Relaxed point defects in Mo3Si4 (I4/mmm)

Each is one defect in a periodic cell, named by the atoms that it adds and removes. Nearby atoms may have rearranged, and its site needn't be the most stable one. Unless it was free, the lattice is the bulk crystal's, which may come from another functional.

One interstitial H atom (HMo27Si36), relaxed in r2SCAN with the lattice free:
64
Lattice="-9.5536 0 0 0 -9.5536 0 4.7768 4.7768 9.4799" pbc="T T T"
Mo -3.196 -6.383 0.001
Mo -3.196 -3.195 0.001
Si -7.973 -7.97 1.283
Si -4.786 -7.972 1.295
Si -1.607 -7.972 1.295
Si -7.973 -4.789 1.294
Si -4.785 -4.789 1.299
Si -1.608 -4.789 1.299
Si -7.973 -1.609 1.283
Si -4.786 -1.607 1.295
Si -1.607 -1.607 1.295
Si -6.362 -0.013 2.636
Si -0.03 -0.013 2.636
Si -6.37 -6.371 2.66
Si -3.196 -6.383 2.676
Si -0.023 -6.371 2.66
Si -6.37 -3.207 2.66
Si -3.196 -3.196 2.676
Si -0.023 -3.207 2.66
Si -3.196 -0.013 2.669
Mo 1.58 -1.632 3.846
Mo 1.58 1.607 3.846
Mo -4.79 -4.789 3.894
Mo -1.603 -4.789 3.894
Mo 1.58 -4.789 3.897
Mo -4.794 -1.602 3.894
Mo -1.599 -1.602 3.894
Mo -4.794 1.577 3.894
Mo -1.599 1.577 3.894
H 1.58 -0.013 4.735
Mo -6.384 -6.387 5.576
Mo -3.196 -6.382 5.575
Mo -0.009 -6.387 5.576
Mo -6.384 -3.192 5.576
Mo -3.196 -3.196 5.575
Mo -0.009 -3.192 5.576
Mo -6.354 -0.013 5.623
Mo -3.196 -0.013 5.572
Mo -0.039 -0.013 5.623
Si -4.79 -4.789 6.794
Si -1.603 -4.789 6.794
Si 1.58 -4.789 6.8
Si -4.778 -1.616 6.81
Si -1.614 -1.616 6.81
Si 1.58 -1.623 6.833
Si -4.778 1.591 6.81
Si -1.614 1.591 6.81
Si 1.58 1.598 6.833
Si -3.196 -3.201 8.17
Si -0.014 -3.2 8.174
Si 3.175 -3.2 8.174
Si -3.196 -0.013 8.176
Si -0.016 -0.013 8.186
Si 3.177 -0.013 8.186
Si -3.196 3.176 8.17
Si -0.014 3.175 8.174
Si 3.175 3.175 8.174
Mo -1.604 -1.605 9.475
Mo 4.765 -1.605 9.475
Mo -1.604 1.58 9.475
Mo 4.765 1.58 9.475
Mo -1.602 4.764 9.468
Mo 1.58 4.764 9.475
Mo 4.763 4.764 9.468

One interstitial B atom (BMo30Si40), relaxed in r2SCAN with the lattice free:
71
Lattice="-9.5793 3.1927 0 1.5966 4.7892 9.4678 6.3863 19.1568 18.9356" pbc="T T T"
Si -1.611 1.625 1.283
Si -3.197 3.215 2.66
Mo -4.781 4.8 3.879
Mo -1.595 4.792 3.879
Mo 0.006 3.199 5.591
Mo -6.382 6.392 5.591
Mo -3.183 6.392 5.571
Si -1.593 4.802 6.778
Si -7.976 7.997 6.787
Si -4.78 7.999 6.777
Si -1.59 7.99 6.773
Si -3.19 6.407 8.138
Si -3.177 9.601 8.141
Si 0.011 6.387 8.154
Si -6.386 9.582 8.157
Mo -4.771 8.008 9.447
Mo -1.596 7.99 9.45
Mo 1.598 7.981 9.457
Mo -4.781 11.189 9.457
Si -6.368 9.606 10.751
Si -3.18 9.59 10.754
Si -0.003 9.581 10.754
Si 3.185 9.564 10.751
Si -3.169 12.756 10.751
Si 1.591 8.001 12.129
Si -4.774 11.169 12.129
Si -1.583 11.166 12.128
Si 1.584 11.154 12.154
Si -4.782 14.152 12.221
Mo 0.012 12.771 13.345
Mo 3.226 12.775 13.284
Mo -3.215 15.974 13.284
Mo 3.177 9.556 13.356
Mo -3.161 12.749 13.354
Mo 1.612 11.184 15.038
Mo -4.787 14.373 15.05
Mo -1.595 14.381 15.028
Mo 1.605 14.367 15.028
Mo -4.782 17.569 15.05
Si 3.202 12.78 16.243
Si -3.192 15.968 16.243
Si 0.004 15.969 16.241
Si 3.194 15.96 16.245
Si -3.19 19.155 16.255
Si 1.591 14.358 17.609
Si -4.78 17.57 17.625
Si -1.597 17.573 17.622
Si 1.604 17.553 17.606
Si 4.786 17.566 17.617
Mo 0.01 15.969 18.918
Mo 3.185 15.951 18.915
Mo 0.021 19.152 18.914
Mo 3.182 19.175 18.914
Mo -3.186 19.191 18.973
Mo -3.189 22.329 18.973
Si 1.578 17.56 20.225
Si 4.516 17.564 20.181
Si -1.312 20.763 20.181
Si 1.626 20.767 20.225
B -3.188 20.76 20.862
Si 0.022 19.143 21.624
Si 3.181 19.184 21.624
Si 0.023 22.384 21.622
Si 6.389 19.386 21.688
Mo 1.595 20.767 22.813
Mo 4.768 20.789 22.822
Mo -1.57 23.982 22.824
Mo -0.005 22.354 24.505
Mo 3.193 22.357 24.506
Si 1.603 23.947 25.713
Si 0.014 25.55 27.084

One interstitial F atom (FMo30Si40), relaxed in r2SCAN with the lattice free:
71
Lattice="-9.5742 3.1919 0 1.5959 4.7882 9.5523 6.3834 19.153 19.1047" pbc="T T T"
Si -1.587 1.605 1.303
Si -3.218 3.153 2.688
Mo -4.773 4.789 3.905
Mo -1.647 4.74 3.953
Mo 0.03 3.214 5.599
Mo -6.364 6.392 5.622
Mo -3.196 6.39 5.618
Mo 0.009 6.393 5.768
Si -4.778 7.989 6.846
Si -1.6 4.784 6.852
Si -7.95 7.989 6.859
Si -1.606 7.989 6.859
Si -3.202 6.377 8.223
Si -6.353 9.601 8.223
Si -3.172 9.571 8.219
Si 0.009 6.393 8.264
Mo -7.946 8.017 9.527
Mo -4.778 7.989 9.536
Mo -1.61 7.961 9.527
Mo -4.747 11.168 9.518
Mo 1.614 8.01 9.552
Si -0.127 9.448 10.837
Si -6.365 9.591 10.845
Si -3.181 9.58 10.844
Si -6.233 12.646 10.835
Si -3.182 12.777 10.845
F 1.605 11.181 11.301
Si 1.607 8.032 12.23
Si -4.731 11.151 12.238
Si -1.548 11.176 12.226
Si -4.816 14.378 12.226
Si 1.605 11.181 12.905
Mo -6.309 12.723 13.501
Mo -3.182 12.777 13.456
Mo -0.055 12.831 13.501
Mo 3.261 12.834 13.505
Mo -3.187 15.977 13.457
Mo -4.763 14.377 15.171
Mo -1.596 14.374 15.175
Mo 1.585 14.361 15.152
Mo -4.748 17.559 15.155
Si 3.201 15.97 16.347
Si 3.214 12.79 16.404
Si -3.171 15.973 16.392
Si 0 15.967 16.385
Si -3.172 19.164 16.385
Si -4.777 17.576 17.748
Si 1.604 17.555 17.748
Si 1.609 14.38 17.751
Si -1.586 17.566 17.768
Si 4.793 17.56 17.751
Mo 3.201 15.97 18.845
Mo 0.021 15.964 19.095
Mo 3.192 19.141 19.105
Mo -3.193 19.167 19.095
Mo -0.021 19.175 19.07
Si 1.465 17.697 20.387
Si 4.933 17.703 20.389
Si -1.587 20.763 20.396
Si 1.597 20.752 20.397
Si 3.199 19.119 21.782
Si -0.037 19.192 21.79
Si -3.146 22.402 21.793
Si 0.01 22.354 21.782
Mo 1.592 20.748 23.012
Mo 4.797 20.758 23.015
Mo -1.572 23.96 23.012
Mo 0.01 22.354 24.714
Mo 3.172 22.36 24.707
Si 1.594 23.946 25.944
Si 0 25.56 27.324

One interstitial N atom (Mo30NSi40), relaxed in r2SCAN with the lattice free:
71
Lattice="-9.6544 3.1721 0 -3.2201 -9.5224 0 1.6101 4.7612 9.4836" pbc="T T T"
Mo -6.445 -6.352 0.02
Mo -3.235 -6.36 0.023
Mo -9.657 -6.347 0.014
Mo -9.663 -3.169 0.001
Mo -6.439 -3.173 0.029
Mo -3.235 -3.182 0.029
Mo -9.664 -0.014 0.001
Mo -6.438 0.005 0.023
Mo -3.229 -0.003 0.02
Mo -0.016 -0.008 0.014
Si -4.846 -7.936 1.316
Si -11.272 -4.761 1.303
Si -4.838 -4.767 1.327
Si -1.623 -4.77 1.321
Si -8.048 -4.748 1.314
Si -8.05 -1.585 1.321
Si -4.836 -1.588 1.327
Si -1.626 -1.607 1.314
Si -8.056 1.579 1.303
Si -4.828 1.58 1.316
Si -0.055 -0.008 2.63
Si -6.399 3.175 2.63
Si -3.24 -6.359 2.697
Si -6.45 -6.344 2.685
Si -9.651 -3.179 2.7
Si -6.435 -3.167 2.698
Si -3.238 -3.188 2.698
Si -9.677 -0.004 2.7
Si -6.433 0.004 2.697
Si -3.224 -0.011 2.685
Mo -8.036 -4.756 3.907
Mo -4.839 -4.771 3.913
Mo -1.621 -4.783 3.919
Mo -8.052 -1.572 3.919
Mo -4.834 -1.584 3.913
Mo -1.637 -1.599 3.907
Mo -8.052 1.625 3.866
Mo -4.816 1.586 3.91
Mo -1.637 1.581 3.91
Mo -8.056 4.714 3.866
N -8.054 3.17 5.317
Mo -3.238 -6.368 5.617
Mo -9.647 -3.185 5.61
Mo -6.436 -3.162 5.598
Mo -3.238 -3.193 5.598
Mo -9.681 0.002 5.61
Mo -6.435 0.013 5.617
Mo -3.266 -0.014 5.601
Mo -0.258 -0.006 5.616
Mo -6.196 3.174 5.616
Mo -3.188 3.181 5.601
Si -4.832 -4.759 6.83
Si -1.622 -4.771 6.814
Si -8.051 -1.584 6.814
Si -4.841 -1.596 6.83
Si -1.695 -1.645 6.863
Si -8.058 1.49 6.876
Si -4.769 1.549 6.876
Si -1.684 1.619 6.876
Si -8.05 4.849 6.876
Si -4.758 4.812 6.863
Si -6.43 -3.164 8.204
Si -3.244 -3.191 8.204
Si -9.689 -0.019 8.204
Si -6.422 -0.01 8.21
Si -3.235 -0.016 8.216
Si -0.049 -0.008 8.197
Si -6.405 3.176 8.197
Si -3.219 3.184 8.216
Si -0.031 3.177 8.21
Si -6.418 6.358 8.204

One interstitial S atom (Mo30SSi40), relaxed in r2SCAN with the lattice free:
71
Lattice="-9.628 3.1974 -0.001 -3.2092 -9.5916 0.003 -1.6046 -4.7988 9.5425" pbc="T T T"
Mo -6.419 -3.231 0.009
Mo -3.217 -3.232 0.025
Mo -9.617 -0.034 0.018
Mo -6.416 -0.035 0.001
Mo -3.214 -6.441 0.051
Si -8.065 -8.044 1.306
Si -5.278 -8.024 1.282
Si -10.767 -4.819 1.282
Si -7.975 -4.824 1.31
Si -4.833 -4.82 1.304
Si -11.215 -1.616 1.31
Si -8.007 -1.623 1.308
Si -4.825 -1.644 1.306
Si -1.604 -1.641 1.296
Si -8.018 1.557 1.294
Si -3.208 -8.325 1.939
Si -6.468 -9.693 2.735
Si -9.575 -6.478 2.74
Si -6.459 -6.384 2.738
Si -9.582 -3.167 2.73
Si -6.423 -3.218 2.696
Si -3.231 -3.239 2.679
Si -9.613 -0.066 2.689
Si -6.398 -0.066 2.678
Si -3.211 -6.195 2.787
S -12.835 -6.606 3.478
Mo -11.166 -8.095 3.924
Mo -8.018 -8.042 3.927
Mo -4.862 -8.011 3.892
Mo -11.18 -4.81 3.891
Mo -8.022 -4.817 3.926
Mo -4.848 -4.81 3.943
Mo -1.663 -1.701 3.923
Mo -11.205 -1.61 3.946
Mo -8.005 -1.624 3.929
Mo -4.823 -1.649 3.931
Mo -9.613 -9.638 5.643
Mo -9.599 -6.43 5.644
Mo -6.421 -6.444 5.63
Mo -3.213 -6.417 5.648
Mo -9.624 -3.241 5.626
Mo -6.425 -3.241 5.629
Mo -6.434 -9.636 5.654
Mo -3.227 -3.239 5.653
Mo -9.617 -0.058 5.654
Mo -12.837 -6.435 5.788
Si -8.021 -4.835 6.849
Si -8.016 -1.636 6.85
Si -8.026 -11.227 6.858
Si -4.816 -11.231 6.878
Si -11.218 -8.023 6.866
Si -8.02 -8.037 6.856
Si -4.815 -8.029 6.872
Si -11.231 -4.83 6.87
Si -4.816 -4.847 6.851
Si -11.233 -1.642 6.85
Si -6.417 -12.833 8.233
Si -12.837 -9.631 8.235
Si -9.627 -9.612 8.214
Si -6.412 -9.641 8.246
Si -6.437 -6.458 8.224
Si -9.605 -6.41 8.227
Si -3.211 -6.44 8.232
Si -6.416 -3.259 8.207
Si -9.622 -3.239 8.225
Si -12.843 -6.439 8.294
Mo -11.185 -11.254 9.514
Mo -8.054 -11.206 9.524
Mo -11.187 -8.003 9.537
Mo -4.861 -4.868 9.515
Mo -11.231 -1.642 9.458
